Relaxed structures from a DFT study of interstitial H in amorphous Ga2O3

They can include metastable forms and reference structures, such as a clean host or a free molecule. Learned potentials proposed many of the starting structures, and made any amorphous part.

A periodic cell (72 Ga and 108 O atoms), relaxed in r2SCAN:
180
Lattice="12.8654 0 0 0 12.8654 0 0 0 12.8654" pbc="T T T"
O 12.756 11.979 0.088
Ga 10.798 6.195 0.181
O 5.051 11.156 0.18
Ga 5.968 4.286 0.325
O 6.533 7.144 0.265
O 12.086 9.292 0.441
Ga 6.882 11.214 0.396
O 3.42 0.809 0.527
O 1.971 6.032 0.673
Ga 7.046 1.359 0.756
Ga 8.039 6.49 0.98
Ga 2.241 7.877 0.987
Ga 11.25 11.159 0.986
O 9.69 10.048 1.081
Ga 1.931 1.677 1.248
Ga 5.366 8.195 1.185
Ga 4.411 12.363 1.417
O 8.386 2.39 1.456
O 12.831 4.077 1.52
Ga 11.336 1.41 1.759
O 10.436 12.687 1.786
O 2.556 3.376 1.861
O 5.864 0.596 1.986
O 11.07 6.227 1.974
O 3.764 7.805 1.985
O 0.281 1.282 2.133
O 5.595 4.129 2.145
O 7.616 11.5 2.13
Ga 1.531 5.027 2.215
O 6.17 9.457 2.221
Ga 12.252 8.902 2.288
O 8.462 5.524 2.497
O 1.121 8.24 2.472
Ga 8.382 9.842 2.48
O 8.423 7.997 2.596
O 10.668 2.846 2.704
O 12.12 10.742 2.673
Ga 11.634 4.589 2.874
O 3.978 11.394 2.925
Ga 3.973 3.85 2.957
O 5.941 6.716 3.037
O 2.631 1.003 3.171
Ga 6.892 4.949 3.304
O 3.114 5.464 3.294
Ga 9.965 6.823 3.417
Ga 8.999 2.475 3.529
Ga 9.775 12.281 3.505
Ga 6.764 12.743 3.484
O 0.366 5.381 3.647
Ga 4.215 6.976 3.69
O 11.216 8.295 3.695
Ga 5.246 10.008 3.744
O 8.463 0.67 3.774
Ga 0.953 1.397 3.856
O 7.395 3.264 3.951
Ga 2.039 8.897 3.983
O 9.362 10.54 3.951
Ga 2.727 12.162 4.118
Ga 7.34 7.461 4.174
O 1.578 10.601 4.198
O 10.577 5.189 4.269
O 3.875 8.835 4.332
Ga 12.691 11.465 4.317
O 11.255 0.069 4.406
O 6.161 11.374 4.628
O 4.45 3.554 4.746
O 5.762 0.914 4.805
O 12.8 2.521 4.876
O 6.435 8.836 4.934
O 0.99 12.792 4.908
O 7.033 5.755 5.029
O 9.119 7.565 4.985
Ga 10.357 9.377 5.045
Ga 6.092 2.624 5.099
O 9.912 2.677 5.331
Ga 0.618 6.196 5.305
O 1.708 7.68 5.331
Ga 11.307 1.492 5.602
O 4.162 6.528 5.562
O 11.857 10.452 5.634
O 3.577 12.143 5.812
Ga 10.548 4.426 5.921
Ga 3.625 4.814 5.903
O 1.743 4.732 5.975
Ga 5.433 12.386 6.064
Ga 0.69 3.305 6.404
O 12.057 6.394 6.425
O 6.74 3.312 6.625
Ga 7.531 5.009 6.611
Ga 3.241 7.819 6.602
Ga 6.417 8.886 6.731
O 9.304 5.406 6.834
O 9.754 9.195 6.782
Ga 9.308 7.316 6.904
O 11.847 3.643 7.027
O 8.82 12.006 7.104
O 1.502 1.904 7.243
O 2.926 9.604 7.223
Ga 2.522 11.443 7.153
O 11.587 0.749 7.314
Ga 12.427 10.506 7.383
O 7.517 7.599 7.452
O 5.971 10.508 7.455
O 6.218 0.149 7.577
O 4.111 4.545 7.649
O 0.82 11.842 7.74
O 4.97 8.118 7.751
O 0.177 8.844 7.81
Ga 10.106 12.764 8.037
O 2.369 6.955 8.07
Ga 5.761 3.599 8.216
Ga 12.112 7.087 8.169
Ga 7.408 11.626 8.206
O 4.632 2.089 8.347
O 6.749 5.208 8.271
Ga 2.88 2.412 8.383
Ga 0.289 0.831 8.585
O 10.336 7.551 8.556
Ga 4.36 9.888 8.64
O 10.99 10.936 8.643
O 3.634 11.74 8.612
Ga 6.141 6.876 8.726
Ga 9.807 9.353 8.697
Ga 11.602 3.79 8.914
Ga 1.638 8.482 8.982
O 12.374 5.453 9.144
Ga 3.148 5.557 9.107
O 9.849 3.845 9.216
O 8.166 10.034 9.184
Ga 5.956 0.933 9.282
O 2.226 3.869 9.275
O 6.917 2.563 9.368
O 9.611 0.868 9.497
O 12.702 2.451 9.567
O 2.068 1.141 9.652
Ga 8.745 2.562 9.705
O 4.771 6.148 9.853
O 3.006 9.228 9.885
O 7.267 12.528 9.893
O 0.249 7.701 9.982
Ga 3.175 12.593 10.157
O 12.459 12.795 10.186
O 6.754 7.673 10.328
O 5.275 10.222 10.285
Ga 6.94 9.508 10.47
Ga 11.407 11.237 10.484
O 4.658 0.712 10.703
Ga 1.419 2.842 10.708
Ga 0.386 5.931 10.72
O 2.263 6.031 10.785
O 0.034 10.171 10.839
O 10.432 9.24 10.87
Ga 8.72 0.146 11.109
Ga 12.138 8.552 11.44
O 8.678 2.128 11.529
O 0.422 4.236 11.548
Ga 5.427 6.913 11.484
O 2.676 11.484 11.514
Ga 3.798 9.873 11.565
O 10.195 11.946 11.66
O 3.08 3.253 11.759
Ga 12.473 0.645 11.879
Ga 4.245 1.861 12.071
O 12.185 6.782 12.066
Ga 2.921 5.068 12.204
O 7.628 9.855 12.163
Ga 1.103 10.75 12.224
O 1.033 1.758 12.328
O 4.525 8.336 12.31
Ga 9.347 9.149 12.384
O 4.721 5.39 12.455
O 7.539 12.805 12.581
O 5.844 2.504 12.699
O 10.505 4.399 12.672
O 11.334 1.836 12.795
Ga 8.952 3.386 12.845
Ga 12.175 3.514 12.771
O 7.695 4.779 12.83
O 9.349 7.3 12.779
O 2.146 9.336 12.761

A periodic cell (72 Ga, 1 H and 108 O atoms, charge +1), relaxed in r2SCAN:
181
Lattice="12.8654 0 0 0 12.8654 0 0 0 12.8654" pbc="T T T"
O 7.563 4.794 0.03
O 2.215 9.561 0.049
Ga 10.677 6.243 0.144
O 12.774 12.059 0.113
O 5.013 11.192 0.162
O 6.453 7.167 0.283
Ga 5.839 4.278 0.415
Ga 6.849 11.217 0.414
O 3.428 0.929 0.513
O 12.139 9.272 0.48
O 1.756 6.309 0.619
Ga 7.013 1.351 0.773
Ga 1.994 2.034 0.94
Ga 7.943 6.509 1.002
Ga 2.217 8.047 1.031
Ga 11.319 11.178 1.004
O 2.469 3.866 1.096
O 9.759 10.077 1.091
Ga 5.284 8.207 1.192
O 12.669 4.105 1.35
Ga 4.355 12.417 1.371
O 8.36 2.379 1.47
Ga 11.348 1.449 1.699
H 0.112 3.21 1.69
O 10.527 12.71 1.837
O 11.012 6.257 1.935
O 5.844 0.561 1.996
O 0.361 1.722 1.993
O 3.722 7.728 2.019
Ga 1.597 5.282 2.136
O 7.608 11.478 2.14
O 5.486 4.056 2.228
O 6.066 9.486 2.199
Ga 12.251 8.916 2.325
O 8.386 5.575 2.532
Ga 8.468 9.883 2.486
O 8.383 8.053 2.614
O 1.134 8.344 2.591
O 10.68 2.872 2.672
O 12.212 10.761 2.69
Ga 11.536 4.655 2.829
O 3.819 11.466 2.847
O 2.746 2.2 3.002
Ga 3.864 3.677 3.06
O 5.913 6.692 3.076
Ga 6.819 4.923 3.343
O 3.087 5.371 3.297
Ga 9.906 6.868 3.404
O 0.354 5.316 3.539
Ga 6.775 12.73 3.486
Ga 9.018 2.498 3.556
Ga 9.845 12.333 3.563
Ga 1.128 1.74 3.711
Ga 4.176 6.931 3.698
O 11.18 8.313 3.696
O 8.49 0.673 3.784
Ga 5.286 9.91 3.796
O 7.406 3.259 3.966
O 9.405 10.592 3.964
O 1.214 12.862 4.126
O 10.531 5.233 4.239
Ga 7.321 7.43 4.195
Ga 1.977 8.881 4.157
Ga 2.754 11.879 4.225
O 3.83 8.857 4.342
Ga 12.708 11.535 4.317
O 11.349 0.104 4.448
O 6.08 11.369 4.601
O 1.523 10.537 4.715
O 5.791 0.907 4.824
O 4.544 3.594 4.842
O 0.007 2.512 4.907
O 9.089 7.588 4.997
O 6.418 8.807 4.97
O 7.027 5.737 5.072
Ga 10.352 9.402 5.064
Ga 6.14 2.616 5.157
Ga 0.657 6.078 5.248
O 9.973 2.741 5.303
O 1.693 7.575 5.401
Ga 11.348 1.563 5.626
O 4.149 6.52 5.563
O 11.83 10.502 5.627
Ga 10.652 4.54 5.925
O 1.79 4.679 5.947
O 3.57 12.126 5.862
Ga 3.689 4.795 5.973
Ga 5.437 12.383 6.076
O 12.044 6.25 6.333
Ga 0.746 3.277 6.47
Ga 7.579 4.987 6.637
O 6.83 3.278 6.676
Ga 3.253 7.728 6.694
Ga 6.399 8.841 6.773
O 9.802 9.177 6.805
O 9.345 5.421 6.852
Ga 9.285 7.325 6.916
O 11.874 3.601 7.026
O 8.843 11.966 7.114
O 1.544 1.799 7.163
Ga 2.513 11.32 7.168
O 11.602 0.729 7.297
O 2.91 9.504 7.286
Ga 12.407 10.43 7.372
O 7.522 7.591 7.496
O 5.976 10.467 7.484
O 6.256 0.107 7.574
O 0.804 11.789 7.647
O 4.204 4.596 7.705
O 4.972 8.064 7.801
O 0.159 8.754 7.839
Ga 10.117 12.758 8.037
Ga 12.104 7.044 8.061
Ga 5.809 3.597 8.245
O 2.376 6.898 8.152
Ga 7.435 11.573 8.219
O 4.672 2.077 8.307
Ga 2.91 2.326 8.328
O 6.822 5.192 8.315
Ga 0.3 0.787 8.542
O 10.362 7.52 8.554
O 11.005 10.897 8.649
O 3.649 11.681 8.583
Ga 9.832 9.318 8.742
Ga 4.383 9.85 8.699
Ga 6.152 6.828 8.789
Ga 11.644 3.821 8.906
Ga 1.68 8.455 9.031
O 2.147 3.829 9.071
O 12.435 5.506 9.092
Ga 3.155 5.476 9.176
O 8.183 9.991 9.212
Ga 6.011 0.914 9.257
O 9.915 3.877 9.324
O 6.95 2.547 9.384
O 9.635 0.879 9.493
O 12.705 2.422 9.498
O 2.077 1.087 9.561
Ga 8.785 2.573 9.708
O 4.778 6.093 9.904
O 3.026 9.247 9.944
O 7.309 12.507 9.888
Ga 3.204 12.582 10.095
O 12.456 12.772 10.137
O 0.389 7.757 10.151
O 5.304 10.242 10.323
O 6.707 7.661 10.383
Ga 6.947 9.481 10.502
Ga 11.395 11.223 10.486
O 4.713 0.653 10.646
Ga 1.421 2.858 10.583
Ga 0.396 5.968 10.725
O 2.262 5.849 10.847
O 10.451 9.251 10.893
O 0.034 10.214 10.902
Ga 8.719 0.15 11.118
O 0.313 4.21 11.429
O 8.675 2.129 11.53
O 3.152 3.2 11.472
Ga 5.336 6.895 11.53
Ga 12.174 8.565 11.492
O 2.695 11.562 11.496
Ga 3.835 9.959 11.629
O 10.208 11.971 11.666
Ga 12.474 0.654 11.806
Ga 4.294 1.858 11.946
O 12.044 6.748 11.992
O 1.05 1.762 12.156
O 7.626 9.873 12.195
Ga 1.135 10.855 12.223
O 4.441 8.347 12.337
Ga 2.835 4.939 12.361
Ga 9.346 9.19 12.395
Ga 11.929 3.563 12.513
O 4.618 5.399 12.548
O 10.328 4.447 12.641
O 7.523 12.804 12.594
O 11.322 1.833 12.729
O 5.833 2.507 12.704
Ga 8.794 3.406 12.844
O 9.243 7.349 12.802

A periodic cell (72 Ga, 1 H and 108 O atoms, charge +1), relaxed in HSE06:
181
Lattice="12.8654 0 0 0 12.8654 0 0 0 12.8654" pbc="T T T"
O 7.552 4.802 0.065
Ga 10.65 6.239 0.144
O 2.219 9.567 0.056
O 12.775 12.055 0.108
O 5.019 11.204 0.156
O 6.43 7.164 0.297
Ga 5.832 4.279 0.435
Ga 6.85 11.222 0.405
O 3.424 0.937 0.512
O 12.164 9.266 0.512
O 1.751 6.319 0.626
Ga 7.012 1.348 0.761
Ga 1.984 2.042 0.912
Ga 7.926 6.538 1.02
Ga 2.212 8.056 1.039
Ga 11.364 11.163 1.04
O 2.439 3.871 1.092
O 9.787 10.094 1.082
Ga 5.262 8.221 1.187
O 12.645 4.096 1.335
Ga 4.351 12.42 1.364
O 8.353 2.376 1.459
Ga 11.358 1.453 1.686
H 0.107 3.215 1.669
O 10.991 6.242 1.933
O 10.572 12.703 1.859
O 5.856 0.543 1.982
O 0.367 1.726 1.981
O 3.716 7.708 2.012
Ga 1.609 5.29 2.137
O 7.609 11.457 2.132
O 5.481 4.061 2.247
O 6.03 9.492 2.196
Ga 12.266 8.902 2.347
Ga 8.511 9.893 2.477
O 8.374 5.61 2.551
O 8.373 8.077 2.613
O 1.146 8.346 2.613
O 10.679 2.86 2.67
O 12.23 10.743 2.718
Ga 11.538 4.652 2.82
O 3.796 11.494 2.836
O 2.742 2.215 3.009
Ga 3.864 3.677 3.083
O 5.911 6.695 3.088
O 3.09 5.368 3.299
Ga 6.817 4.934 3.353
Ga 9.897 6.848 3.404
Ga 9.02 2.487 3.544
O 0.359 5.315 3.526
Ga 6.784 12.718 3.468
Ga 9.865 12.336 3.57
Ga 1.129 1.734 3.696
Ga 4.175 6.932 3.697
O 11.165 8.304 3.69
O 8.499 0.664 3.763
Ga 5.299 9.898 3.806
O 7.425 3.273 3.963
O 9.431 10.597 3.958
O 1.207 12.861 4.12
O 10.543 5.216 4.236
Ga 7.318 7.437 4.189
Ga 1.991 8.885 4.176
Ga 2.752 11.893 4.22
O 3.837 8.849 4.322
Ga 12.722 11.521 4.341
O 11.354 0.07 4.486
O 6.058 11.382 4.593
O 1.542 10.543 4.723
O 5.818 0.927 4.8
O 0.012 2.493 4.908
O 4.546 3.596 4.856
O 9.082 7.562 4.983
O 6.426 8.811 4.981
Ga 6.153 2.634 5.144
O 7.011 5.743 5.078
Ga 10.369 9.402 5.056
Ga 0.667 6.076 5.236
O 9.981 2.716 5.298
O 1.692 7.577 5.411
Ga 11.361 1.546 5.625
O 4.126 6.522 5.563
O 11.863 10.458 5.645
Ga 10.626 4.504 5.91
O 1.788 4.672 5.941
O 3.565 12.155 5.856
Ga 3.686 4.799 5.982
Ga 5.424 12.431 6.043
O 12.056 6.264 6.309
Ga 0.742 3.273 6.461
Ga 7.565 5.004 6.643
O 6.829 3.291 6.667
Ga 3.253 7.725 6.715
O 9.339 5.411 6.834
Ga 6.401 8.818 6.784
O 9.756 9.179 6.768
Ga 9.275 7.316 6.896
O 11.879 3.626 7.02
O 8.846 11.961 7.142
O 1.54 1.808 7.168
Ga 2.533 11.318 7.163
O 11.603 0.731 7.302
O 2.962 9.515 7.257
Ga 12.439 10.414 7.392
O 7.525 7.57 7.497
O 5.998 10.427 7.526
O 6.238 0.084 7.56
O 0.821 11.777 7.637
O 4.201 4.599 7.709
O 4.979 8.04 7.806
O 0.175 8.737 7.896
Ga 12.1 7.04 8.017
Ga 10.116 12.773 8.043
Ga 5.803 3.594 8.231
O 2.385 6.899 8.175
Ga 7.425 11.564 8.22
O 4.668 2.075 8.283
Ga 2.906 2.312 8.334
O 6.809 5.188 8.317
Ga 0.299 0.794 8.546
O 10.371 7.545 8.509
O 11.017 10.877 8.64
O 3.656 11.68 8.582
Ga 9.819 9.336 8.682
Ga 4.402 9.855 8.692
Ga 6.143 6.818 8.804
Ga 11.656 3.846 8.902
O 2.169 3.814 9.086
O 12.438 5.544 9.091
Ga 1.689 8.426 9.085
Ga 6.009 0.918 9.235
Ga 3.157 5.466 9.189
O 8.196 9.989 9.227
O 9.931 3.882 9.33
O 6.948 2.549 9.36
O 9.609 0.903 9.473
O 12.713 2.437 9.474
O 2.072 1.075 9.556
Ga 8.78 2.594 9.701
O 4.772 6.088 9.92
O 3.041 9.264 9.929
O 7.299 12.518 9.871
Ga 3.207 12.58 10.088
O 12.434 12.776 10.124
O 0.458 7.775 10.264
O 5.315 10.228 10.327
O 6.701 7.652 10.391
Ga 6.956 9.468 10.506
Ga 11.382 11.207 10.484
O 4.703 0.677 10.626
Ga 1.407 2.864 10.584
Ga 0.383 5.975 10.745
O 2.248 5.811 10.854
O 10.471 9.257 10.924
O 0.027 10.229 10.922
Ga 8.707 0.163 11.097
O 0.266 4.203 11.403
O 8.655 2.147 11.518
O 3.129 3.186 11.5
Ga 5.33 6.892 11.54
Ga 12.18 8.574 11.529
O 2.705 11.558 11.487
Ga 3.845 9.961 11.617
O 10.193 11.995 11.622
Ga 12.456 0.643 11.797
Ga 4.293 1.858 11.946
O 12.008 6.746 11.992
O 1.03 1.757 12.142
O 7.632 9.873 12.197
Ga 1.148 10.859 12.218
O 4.436 8.35 12.331
Ga 2.835 4.934 12.369
Ga 9.352 9.199 12.397
Ga 11.902 3.564 12.505
O 4.615 5.387 12.55
O 10.307 4.445 12.642
O 7.524 12.807 12.584
O 11.318 1.829 12.724
O 5.824 2.511 12.716
Ga 8.772 3.413 12.839
O 9.231 7.362 12.822

A periodic cell (72 Ga, 1 H and 108 O atoms, charge +1), relaxed in r2SCAN:
181
Lattice="12.8654 0 0 0 12.8654 0 0 0 12.8654" pbc="T T T"
Ga 8.857 3.426 0
O 7.591 4.791 0.043
O 2.218 9.537 0.032
Ga 10.692 6.279 0.212
O 5 11.209 0.181
O 12.863 12.036 0.238
O 6.484 7.18 0.293
Ga 5.861 4.278 0.411
Ga 6.835 11.233 0.424
O 3.372 0.971 0.51
O 12.064 9.317 0.525
O 1.769 6.305 0.624
Ga 7.007 1.376 0.78
H 0.359 12.624 0.936
Ga 1.898 2.079 0.955
Ga 7.952 6.501 1.039
Ga 2.208 8.039 1.049
Ga 11.234 11.152 1.008
O 2.56 3.859 1.062
O 9.675 10.074 1.114
Ga 5.299 8.197 1.207
Ga 4.319 12.465 1.36
O 8.369 2.389 1.475
O 12.803 4.087 1.521
Ga 11.362 1.463 1.618
O 10.505 12.724 1.79
O 0.365 1.319 1.912
O 5.824 0.586 1.992
O 11.02 6.254 1.996
O 3.724 7.762 2.029
Ga 1.484 5.202 2.103
O 5.466 4.045 2.216
O 6.089 9.472 2.231
O 7.582 11.489 2.152
Ga 12.236 8.943 2.37
Ga 8.387 9.859 2.514
O 8.374 5.549 2.562
O 8.378 8.024 2.641
O 1.129 8.394 2.59
O 10.692 2.825 2.673
O 12.163 10.79 2.724
O 3.724 11.537 2.814
Ga 11.604 4.611 2.872
O 2.605 2.243 2.974
Ga 3.796 3.686 2.989
O 5.891 6.678 3.078
Ga 6.791 4.899 3.339
O 3.031 5.368 3.257
Ga 9.003 2.483 3.516
Ga 9.934 6.83 3.453
Ga 9.819 12.323 3.514
Ga 6.747 12.729 3.48
Ga 0.999 1.702 3.645
O 0.341 5.424 3.602
Ga 4.14 6.888 3.678
O 11.176 8.318 3.739
O 8.469 0.664 3.768
Ga 5.31 9.858 3.841
O 7.388 3.239 3.959
O 9.369 10.587 3.965
Ga 7.322 7.387 4.2
Ga 1.986 8.895 4.161
Ga 2.724 11.925 4.235
O 1.172 0.036 4.312
O 10.546 5.178 4.266
O 11.304 0.076 4.448
O 3.835 8.845 4.368
Ga 12.688 11.539 4.357
O 6.05 11.36 4.598
O 1.518 10.547 4.713
O 5.774 0.892 4.829
O 4.491 3.574 4.796
O 12.792 2.529 4.873
O 9.087 7.544 5.019
O 6.453 8.787 4.986
Ga 6.095 2.613 5.126
O 6.996 5.71 5.075
Ga 10.33 9.414 5.074
O 9.932 2.713 5.325
Ga 0.634 6.125 5.288
O 1.687 7.613 5.429
Ga 11.301 1.526 5.607
O 4.12 6.494 5.552
O 11.815 10.497 5.659
Ga 10.606 4.476 5.949
Ga 3.652 4.768 5.95
O 3.569 12.128 5.867
O 1.756 4.685 5.966
Ga 5.432 12.376 6.087
Ga 0.69 3.287 6.425
O 12.032 6.274 6.387
Ga 7.555 4.959 6.632
O 6.775 3.263 6.659
Ga 3.251 7.726 6.685
Ga 6.417 8.837 6.789
O 9.769 9.174 6.811
O 9.32 5.392 6.868
Ga 9.286 7.302 6.929
O 11.86 3.61 7.096
O 1.473 1.827 7.186
Ga 2.522 11.303 7.153
O 8.854 12.008 7.155
O 11.607 0.739 7.301
O 2.913 9.499 7.297
Ga 12.394 10.413 7.395
O 7.527 7.582 7.519
O 5.987 10.469 7.484
O 6.239 0.104 7.595
O 0.808 11.772 7.631
O 4.143 4.555 7.699
O 4.974 8.063 7.793
O 0.155 8.753 7.884
Ga 12.093 7.045 8.099
Ga 10.135 12.773 8.085
Ga 5.773 3.583 8.235
O 2.371 6.905 8.155
Ga 7.435 11.588 8.235
O 4.633 2.067 8.322
Ga 2.875 2.358 8.33
O 6.782 5.176 8.3
Ga 0.356 0.709 8.453
O 10.348 7.526 8.573
O 3.641 11.68 8.581
Ga 9.815 9.324 8.74
Ga 4.383 9.852 8.699
O 11 10.889 8.678
Ga 6.15 6.824 8.786
Ga 11.614 3.857 8.973
O 2.068 3.846 9.066
Ga 1.691 8.449 9.053
Ga 3.148 5.488 9.173
O 12.415 5.528 9.178
O 8.177 10.007 9.222
Ga 5.995 0.916 9.275
O 9.873 3.883 9.327
O 6.933 2.546 9.377
O 2.045 1.08 9.529
O 9.694 0.897 9.564
O 12.598 2.408 9.725
Ga 8.755 2.578 9.736
O 4.778 6.102 9.898
O 7.333 12.54 9.9
O 3.037 9.254 9.954
Ga 3.199 12.602 10.081
O 12.44 12.749 10.05
O 0.404 7.803 10.214
O 5.312 10.259 10.316
O 6.721 7.661 10.379
Ga 6.944 9.482 10.505
Ga 11.373 11.244 10.523
Ga 1.483 2.972 10.647
O 4.698 0.666 10.66
O 2.287 5.877 10.845
Ga 0.413 6.018 10.796
O 10.439 9.275 10.926
O 0.006 10.271 10.987
Ga 8.719 0.163 11.162
Ga 12.3 1.202 11.281
O 3.219 3.261 11.417
O 0.373 4.282 11.534
Ga 5.362 6.904 11.53
Ga 12.159 8.603 11.54
O 2.731 11.574 11.494
O 8.659 2.144 11.556
Ga 3.863 9.965 11.635
O 10.232 11.998 11.733
Ga 4.271 1.874 11.967
O 1.036 1.786 12.103
O 12.059 6.8 12.061
O 7.605 9.888 12.196
Ga 1.195 10.875 12.216
O 4.481 8.363 12.34
Ga 2.871 4.991 12.379
Ga 9.312 9.175 12.415
O 4.659 5.425 12.548
O 7.521 12.816 12.616
O 11.32 1.971 12.67
O 5.831 2.511 12.696
O 10.384 4.485 12.71
Ga 12.064 3.703 12.759
O 9.241 7.347 12.825

A periodic cell (72 Ga, 1 H and 108 O atoms, charge +1), relaxed in HSE06:
181
Lattice="12.8654 0 0 0 12.8654 0 0 0 12.8654" pbc="T T T"
O 7.577 4.809 0.098
O 2.236 9.542 0.051
Ga 10.661 6.279 0.225
O 5.007 11.218 0.166
O 6.459 7.181 0.311
O 0.033 11.99 0.321
Ga 5.85 4.289 0.435
Ga 6.84 11.251 0.398
O 3.368 0.985 0.485
O 1.757 6.314 0.627
O 12.117 9.273 0.609
Ga 6.994 1.382 0.754
Ga 1.889 2.084 0.918
O 2.532 3.861 1.048
H 0.378 12.634 0.971
Ga 7.933 6.552 1.08
Ga 2.205 8.044 1.064
O 9.726 10.092 1.121
Ga 11.338 11.085 1.132
Ga 5.277 8.227 1.192
Ga 4.308 12.472 1.333
O 8.357 2.383 1.46
O 12.791 4.083 1.509
Ga 11.371 1.45 1.587
O 10.578 12.689 1.819
O 0.374 1.328 1.893
O 5.83 0.567 1.963
O 11.01 6.242 2.007
O 3.727 7.729 2.01
Ga 1.486 5.198 2.092
O 7.584 11.468 2.127
O 5.459 4.041 2.237
O 6.054 9.481 2.23
Ga 12.264 8.864 2.435
Ga 8.427 9.868 2.498
O 8.365 5.587 2.596
O 8.356 8.047 2.637
O 1.161 8.37 2.64
O 10.693 2.792 2.661
O 12.193 10.713 2.817
O 3.661 11.586 2.771
Ga 11.615 4.599 2.865
O 2.601 2.254 2.97
Ga 3.794 3.679 3.014
O 5.891 6.67 3.088
O 3.031 5.359 3.25
Ga 6.786 4.901 3.352
Ga 6.752 12.712 3.444
Ga 8.998 2.459 3.478
Ga 9.916 6.776 3.466
Ga 9.84 12.323 3.519
Ga 1.002 1.698 3.629
O 0.349 5.42 3.59
O 8.476 0.645 3.733
Ga 4.138 6.881 3.669
O 11.154 8.278 3.769
Ga 5.342 9.827 3.861
O 7.411 3.246 3.957
O 9.396 10.589 3.952
Ga 7.312 7.375 4.197
Ga 2.012 8.904 4.201
Ga 2.725 11.951 4.224
O 1.161 0.034 4.3
O 10.562 5.129 4.266
O 3.853 8.829 4.338
Ga 12.713 11.515 4.417
O 11.308 0.018 4.496
O 6.022 11.372 4.576
O 5.802 0.91 4.785
O 4.486 3.566 4.811
O 1.557 10.56 4.752
O 12.794 2.51 4.872
O 9.056 7.458 4.999
O 6.472 8.782 5.004
Ga 6.106 2.626 5.112
O 6.948 5.698 5.088
Ga 10.362 9.431 5.061
O 9.931 2.658 5.317
Ga 0.651 6.126 5.273
O 4.092 6.492 5.546
O 1.69 7.621 5.456
Ga 11.318 1.498 5.594
O 11.858 10.438 5.707
Ga 10.557 4.4 5.931
O 3.569 12.177 5.852
O 1.751 4.675 5.96
Ga 3.646 4.769 5.956
Ga 5.424 12.428 6.039
Ga 0.674 3.288 6.422
O 12.053 6.309 6.355
Ga 7.532 4.963 6.637
O 6.767 3.262 6.654
Ga 3.26 7.719 6.713
O 9.635 9.185 6.715
Ga 6.435 8.811 6.807
O 9.307 5.358 6.85
Ga 9.271 7.272 6.891
O 11.853 3.644 7.097
Ga 2.56 11.3 7.136
O 1.452 1.833 7.188
O 8.875 11.983 7.197
O 11.613 0.739 7.295
O 2.998 9.516 7.251
Ga 12.45 10.394 7.445
O 7.535 7.551 7.529
O 6.016 10.431 7.517
O 6.23 0.09 7.56
O 0.843 11.762 7.623
O 4.142 4.571 7.702
O 4.992 8.035 7.8
Ga 12.098 7.053 8.043
O 0.196 8.736 7.967
Ga 10.128 12.827 8.088
Ga 5.75 3.584 8.217
O 2.389 6.91 8.19
Ga 7.422 11.586 8.233
O 4.614 2.064 8.277
Ga 2.855 2.33 8.335
O 6.77 5.166 8.303
Ga 0.359 0.69 8.441
O 10.365 7.592 8.476
Ga 9.777 9.377 8.589
O 3.66 11.682 8.573
Ga 4.415 9.859 8.684
O 11.021 10.848 8.664
Ga 6.147 6.809 8.803
Ga 11.61 3.906 8.975
O 2.078 3.83 9.064
Ga 1.714 8.412 9.136
Ga 5.98 0.927 9.234
Ga 3.153 5.474 9.187
O 12.416 5.59 9.179
O 8.193 10.014 9.235
O 6.907 2.562 9.358
O 9.877 3.938 9.359
O 9.64 0.983 9.508
O 2.029 1.051 9.511
O 12.584 2.438 9.71
Ga 8.727 2.647 9.724
O 4.775 6.095 9.917
O 3.067 9.281 9.935
O 7.307 12.564 9.867
O 12.383 12.761 10.01
Ga 3.2 12.596 10.069
O 5.34 10.247 10.313
O 6.723 7.648 10.387
O 0.503 7.845 10.376
Ga 6.966 9.464 10.51
Ga 11.335 11.216 10.53
O 4.681 0.698 10.625
Ga 1.457 3.002 10.648
O 2.27 5.834 10.845
Ga 0.396 6.041 10.824
O 10.482 9.3 11.005
Ga 8.687 0.206 11.111
O 12.857 10.313 11.05
Ga 12.264 1.227 11.227
O 3.193 3.259 11.424
O 8.623 2.189 11.537
O 0.321 4.29 11.515
Ga 5.364 6.902 11.541
O 2.746 11.571 11.486
Ga 12.175 8.622 11.611
Ga 3.889 9.975 11.621
O 10.174 12.065 11.626
Ga 4.268 1.888 11.948
O 1.007 1.788 12.074
O 12.009 6.799 12.062
O 7.618 9.888 12.202
Ga 1.224 10.883 12.238
O 4.488 8.373 12.324
Ga 2.871 4.994 12.385
Ga 9.327 9.194 12.435
O 4.653 5.421 12.552
O 7.504 12.836 12.583
O 11.312 1.97 12.652
O 5.813 2.529 12.702
O 10.361 4.486 12.733
Ga 12.037 3.706 12.755
Ga 8.829 3.445 12.864
O 9.227 7.368 12.862
